Relaxed surfaces of VGaO4 (I-4)

Miller indices refer to the conventional cell with roughly a = 5.3 Å, c = 8.0 Å. A slab's termination, or an adsorbate's site, needn't be the most stable one. Unless it was free, the lattice is the bulk crystal's, which may come from another functional.

A (100) slab (6 Ga, 24 O and 6 V atoms), relaxed in r2SCAN+U:
36
Lattice="5.3852 8.0329 0 -5.3852 8.0329 0 0 0 22.5337" pbc="T T F"
O -4.744 7.193 7.425
O 0.649 7.14 7.54
O -1.442 8.91 7.944
O 3.907 8.917 7.875
V 5.323 8.057 8.543
V -0.054 8.031 8.639
Ga 2.743 9.689 8.929
Ga -2.64 9.682 8.96
O -4.325 9.28 9.194
O 1.089 9.24 9.27
O 3.245 11.119 9.89
O -0.594 15.116 9.879
O -0.613 7.089 9.989
O -2.137 11.034 10.027
O 1.402 13.031 10.749
O 1.404 4.969 10.759
V 2.681 12.041 11.234
V 2.7 4.03 11.298
Ga -0.005 6.021 11.311
Ga -0.001 14.116 11.257
O -1.402 4.922 11.805
O -1.391 13.03 11.79
O 2.102 10.995 12.478
O -3.238 11.118 12.63
O 0.583 15.173 12.598
O 0.594 7.011 12.696
O -1.089 9.216 13.285
O 4.302 9.304 13.363
Ga -2.742 9.695 13.602
Ga 2.61 9.683 13.587
V 0.039 8.031 13.988
V -5.331 8.073 13.965
O -3.92 8.927 14.646
O 1.432 8.937 14.645
O -0.675 7.211 15.132
O 4.749 7.172 15.065

A (100) slab with H2O added as an adsorbate (6 Ga, 2 H, 25 O and 6 V atoms), relaxed in r2SCAN+U with the first 10 atoms held:
39
Lattice="5.3852 8.0329 0 -5.3852 8.0329 0 0 0 22.5337" pbc="T T F"
O -4.738 7.166 6.209
O 0.641 7.161 6.221
O 3.925 8.917 6.63
O -1.461 8.911 6.658
V -0.054 8.041 7.333
V 5.325 8.045 7.314
Ga -2.637 9.684 7.698
Ga 2.752 9.695 7.67
O -4.314 9.26 7.957
O 1.082 9.259 7.96
O 3.235 11.164 8.578
O -0.596 7.084 8.682
O -2.123 11.061 8.723
O -0.617 15.135 8.663
O 1.438 4.997 9.485
O 1.458 13.131 9.486
V -2.678 4.052 9.943
Ga 0.013 6.042 10.022
V -2.671 12.062 10.015
Ga 0.003 14.126 10.022
O -1.36 12.993 10.535
O -1.352 4.922 10.571
O 2.109 11.045 11.156
O -3.254 11.092 11.321
O 0.629 7.047 11.395
O 0.547 15.139 11.413
O -1.115 9.196 11.983
O 4.274 9.306 12.131
Ga -2.772 9.663 12.291
Ga 2.665 9.951 12.511
V 0.009 0.063 12.74
V 0.073 8.065 12.681
O -3.937 8.949 13.386
O 1.397 9.039 13.351
H -1.74 4.107 13.546
O -0.614 7.195 13.822
O 4.727 7.233 13.891
O 3.105 11.398 13.856
H 2.361 11.764 14.349

A (100) slab with H2O added as an adsorbate (6 Ga, 2 H, 25 O and 6 V atoms), relaxed in r2SCAN+U with the first 10 atoms held:
39
Lattice="5.3852 8.0329 0 -5.3852 8.0329 0 0 0 22.5337" pbc="T T F"
O -4.738 7.166 6.209
O 0.641 7.161 6.221
O 3.925 8.917 6.63
O -1.461 8.911 6.658
V -0.054 8.041 7.333
V 5.325 8.045 7.314
Ga -2.637 9.684 7.698
Ga 2.752 9.695 7.67
O -4.314 9.26 7.957
O 1.082 9.259 7.96
O 3.202 11.199 8.533
O 4.745 7.096 8.648
O -0.568 7.046 8.668
O -2.125 11.051 8.747
O 1.357 13.07 9.522
O 1.349 4.821 9.712
V 2.652 12.057 9.935
Ga -0.038 5.986 10.026
Ga -0.041 14.139 10.027
V -2.648 11.971 10.109
O -1.445 4.945 10.573
O -1.412 13.019 10.554
O 2.144 10.948 11.117
O 0.512 7.14 11.332
O -2.974 10.906 11.431
O 0.464 15.215 11.384
O -0.765 1.621 11.998
Ga -2.522 9.621 12.586
Ga 3.046 10.361 12.625
V 0.042 0.244 12.655
O -0.8 9.268 12.673
V 0.427 8.009 12.795
O 2.1 8.774 13.163
O -3.813 8.804 13.439
H 2.817 8.188 13.546
O 4.397 7.621 13.714
O 0.081 6.996 13.95
H -1.758 4.147 13.97
O 3.008 11.447 14.018

A (100) slab with H2O added as an adsorbate (6 Ga, 2 H, 25 O and 6 V atoms), relaxed in r2SCAN+U with the first 10 atoms held:
39
Lattice="5.3852 8.0329 0 -5.3852 8.0329 0 0 0 22.5337" pbc="T T F"
O -4.738 7.166 6.209
O 0.641 7.161 6.221
O 3.925 8.917 6.63
O -1.461 8.911 6.658
V -0.054 8.041 7.333
V 5.325 8.045 7.314
Ga -2.637 9.684 7.698
Ga 2.752 9.695 7.67
O -4.314 9.26 7.957
O 1.082 9.259 7.96
O 3.237 11.156 8.591
O -0.597 7.083 8.681
O -2.125 11.059 8.726
O -0.615 15.132 8.662
O 1.424 4.986 9.482
O 1.438 13.105 9.488
V -2.686 4.044 9.95
Ga 0.008 6.041 10.021
V -2.681 12.058 10.016
Ga -0.005 14.118 10.022
O -1.378 12.998 10.539
O -1.368 4.933 10.567
O 2.115 11.037 11.169
O -3.263 11.085 11.321
O 0.63 7.05 11.387
O 0.545 15.13 11.411
O -1.132 9.181 11.975
O 4.25 9.27 12.153
Ga -2.787 9.655 12.289
Ga 2.649 9.937 12.526
V 0.004 0.039 12.749
V 0.057 8.055 12.675
O -3.946 8.938 13.387
O 1.368 9.033 13.36
H -1.871 4.15 13.544
O -0.637 7.171 13.803
O 4.744 7.195 13.901
O 3.077 11.383 13.874
H 2.357 11.663 14.452

A (100) slab with NH3 added as an adsorbate (6 Ga, 3 H, 1 N, 24 O and 6 V atoms), relaxed in r2SCAN+U with the first 10 atoms held:
40
Lattice="5.3852 8.0329 0 -5.3852 8.0329 0 0 0 22.5337" pbc="T T F"
O -4.738 7.166 6.209
O 0.641 7.161 6.221
O 3.925 8.917 6.63
O -1.461 8.911 6.658
V -0.054 8.041 7.333
V 5.325 8.045 7.314
Ga -2.637 9.684 7.698
Ga 2.752 9.695 7.67
O -4.314 9.26 7.957
O 1.082 9.259 7.96
O -2.15 11.168 8.581
O -0.604 7.11 8.693
O 3.262 11.088 8.675
O -0.613 15.115 8.657
O 1.442 5.087 9.495
O 1.417 13.025 9.465
V 2.703 4.053 9.944
V -2.687 4.024 9.983
Ga -0.009 6.08 10.046
Ga 0.003 14.085 10.003
O -1.388 4.953 10.533
O -1.361 12.97 10.576
O -3.265 11.036 11.149
O 2.114 11.056 11.267
O -4.742 7.074 11.352
O 0.525 7.049 11.472
O 4.299 9.222 11.979
O -1.107 9.281 12.183
Ga 2.632 9.661 12.265
Ga -2.689 10.023 12.571
V -5.281 8.078 12.656
V 0.021 8.085 12.779
O -3.961 9.033 13.339
H -1.721 12.282 13.275
O 1.475 8.959 13.375
O 4.8 7.187 13.784
N -2.231 11.571 13.799
O -0.609 7.265 13.983
H 2.324 3.988 14.174
H -1.649 11.299 14.584

A (100) slab (6 Ga, 24 O and 6 V atoms), relaxed in r2SCAN+U with the first 10 atoms held:
36
Lattice="5.3852 8.0329 0 -5.3852 8.0329 0 0 0 22.5337" pbc="T T F"
O -4.738 7.166 6.209
O 0.641 7.161 6.221
O 3.925 8.917 6.63
O -1.461 8.911 6.658
V -0.054 8.041 7.333
V 5.325 8.045 7.314
Ga -2.637 9.684 7.698
Ga 2.752 9.695 7.67
O -4.314 9.26 7.957
O 1.082 9.259 7.96
O -0.593 7.089 8.682
O -2.134 11.062 8.728
O 3.251 11.089 8.681
O -0.609 15.123 8.657
O 1.399 4.971 9.503
O 1.398 13.02 9.481
V 2.692 4.019 10.026
Ga -0.003 6.046 10.031
V 2.685 12.054 9.995
Ga -0.004 14.093 10.011
O -1.409 4.966 10.536
O -1.401 13.012 10.539
O -3.249 11.072 11.332
O 2.117 11.052 11.279
O 0.59 7.056 11.403
O 0.594 15.121 11.367
O -1.091 9.237 12.075
O 4.298 9.26 12.061
Ga 2.623 9.689 12.327
Ga -2.76 9.682 12.353
V -5.343 8.046 12.707
V 0.05 8.038 12.73
O -3.943 8.919 13.393
O 1.453 8.93 13.384
O 4.718 7.17 13.813
O -0.642 7.182 13.862
